Relaxed structures: F-43m ScNiBi(110) on P42/mnm TiO2(100)

1 cell of ScNiBi(110) on 2 of TiO2(100), with [1-10] along [010]; the film is strained by +4.7% and −4.5% in the plane and +0.0% along its normal. The learned potential PET-MAD placed the film on the substrate, for up to three pairs of terminations. DFT then relaxed up to 6 Å on each side of the interface, with the rest of the substrate held and the rest of the film rigid, and the same atoms of each slab alone.

The interface (11 Bi, 11 Ni, 32 O, 11 Sc and 16 Ti atoms), relaxed in r2SCAN+rVV10:
81
Lattice="0 4.5875 0 -5.9148 0 0 0 0 56" pbc="T T F"
O -2.959 1.715 7.225
O -0.002 1.715 7.225
Ti -4.44 2.211 8.199
Ti -1.482 2.211 8.199
O -5.912 3.413 8.981
O -2.955 3.413 8.981
O -4.435 1.005 9.568
O -1.478 1.005 9.568
Ti -2.967 4.555 10.441
Ti -0.01 4.555 10.441
O -4.437 3.74 11.336
O -1.479 3.74 11.336
O -2.957 1.45 11.85
O 0.001 1.45 11.85
Ti -4.436 2.294 12.755
Ti -1.479 2.294 12.755
O -2.957 3.192 13.653
O 0 3.192 13.653
O -4.436 0.898 14.15
O -1.479 0.898 14.15
Ti -2.957 0 15.048
Ti 0 0 15.048
O -4.436 3.689 15.946
O -1.479 3.689 15.946
O -2.957 1.396 16.444
O 0 1.396 16.444
Ti -4.436 2.294 17.342
Ti -1.479 2.294 17.342
O -2.957 3.192 18.24
O 0 3.192 18.24
O -4.436 0.898 18.738
O -1.479 0.898 18.738
Ti -2.957 0 19.636
Ti 0 0 19.636
O -4.422 3.672 20.528
O -1.488 3.675 20.515
O -2.963 1.389 21.082
O -5.9 1.32 21.16
Ti -4.415 2.303 21.912
Ti -1.542 2.325 21.938
O -0.007 3.302 22.702
O -2.941 3.318 22.877
O -4.373 1.136 23.531
O -1.525 1.14 23.49
Ti -5.911 0.085 23.856
Ti -2.95 4.541 24.406
O -4.679 3.751 25.038
O -1.255 3.997 25.178
Sc -0.116 2.73 26.336
Ni -4.226 4.487 26.751
Bi -2.949 2.068 26.882
Ni -1.303 2.193 28.918
Bi -5.775 4.504 28.866
Sc -2.792 4.428 28.955
Sc -5.753 2.17 31.073
Bi -2.811 2.152 31.109
Ni -4.282 4.451 31.103
Ni -1.316 2.159 33.282
Bi -5.777 4.452 33.284
Sc -2.802 4.453 33.284
Sc -5.76 2.159 35.475
Bi -2.82 2.159 35.475
Ni -4.274 4.453 35.473
Ni -1.316 2.159 37.664
Bi -5.777 4.452 37.666
Sc -2.802 4.453 37.666
Sc -5.76 2.159 39.857
Bi -2.82 2.159 39.857
Ni -4.274 4.453 39.855
Ni -1.316 2.159 42.046
Bi -5.777 4.452 42.047
Sc -2.802 4.453 42.047
Sc -5.762 2.16 44.219
Bi -2.825 2.16 44.225
Ni -4.269 4.453 44.213
Ni -1.329 2.16 46.406
Bi -5.796 4.455 46.383
Sc -2.821 4.452 46.469
Sc -5.635 2.162 48.419
Ni -4.151 4.457 48.438
Bi -2.709 2.162 48.807

The strained slab of F-43m ScNiBi(110) alone (11 Bi, 11 Ni and 11 Sc atoms), relaxed in r2SCAN+rVV10:
33
Lattice="0 4.5875 0 -5.9148 0 0 0 0 35.84" pbc="T T F"
Bi -2.642 2.132 6.736
Ni -4.143 4.427 7.149
Sc -5.587 2.132 7.174
Sc -2.809 4.426 9.118
Ni -1.275 2.132 9.166
Bi -5.788 4.426 9.193
Bi -2.809 2.132 11.341
Sc -5.747 2.131 11.364
Ni -4.271 4.426 11.361
Ni -1.313 2.131 13.537
Bi -5.774 4.425 13.539
Sc -2.799 4.426 13.539
Sc -5.756 2.132 15.729
Bi -2.817 2.131 15.729
Ni -4.27 4.425 15.728
Ni -1.313 2.131 17.919
Bi -5.774 4.425 17.92
Sc -2.799 4.426 17.92
Sc -5.756 2.132 20.111
Bi -2.817 2.131 20.111
Ni -4.27 4.425 20.11
Ni -1.313 2.131 22.301
Bi -5.774 4.425 22.302
Sc -2.799 4.426 22.302
Sc -5.759 2.132 24.474
Bi -2.822 2.133 24.48
Ni -4.266 4.425 24.468
Bi -5.793 4.427 26.637
Ni -1.326 2.132 26.661
Sc -2.817 4.424 26.724
Sc -5.631 2.134 28.674
Ni -4.148 4.429 28.693
Bi -2.706 2.134 29.062
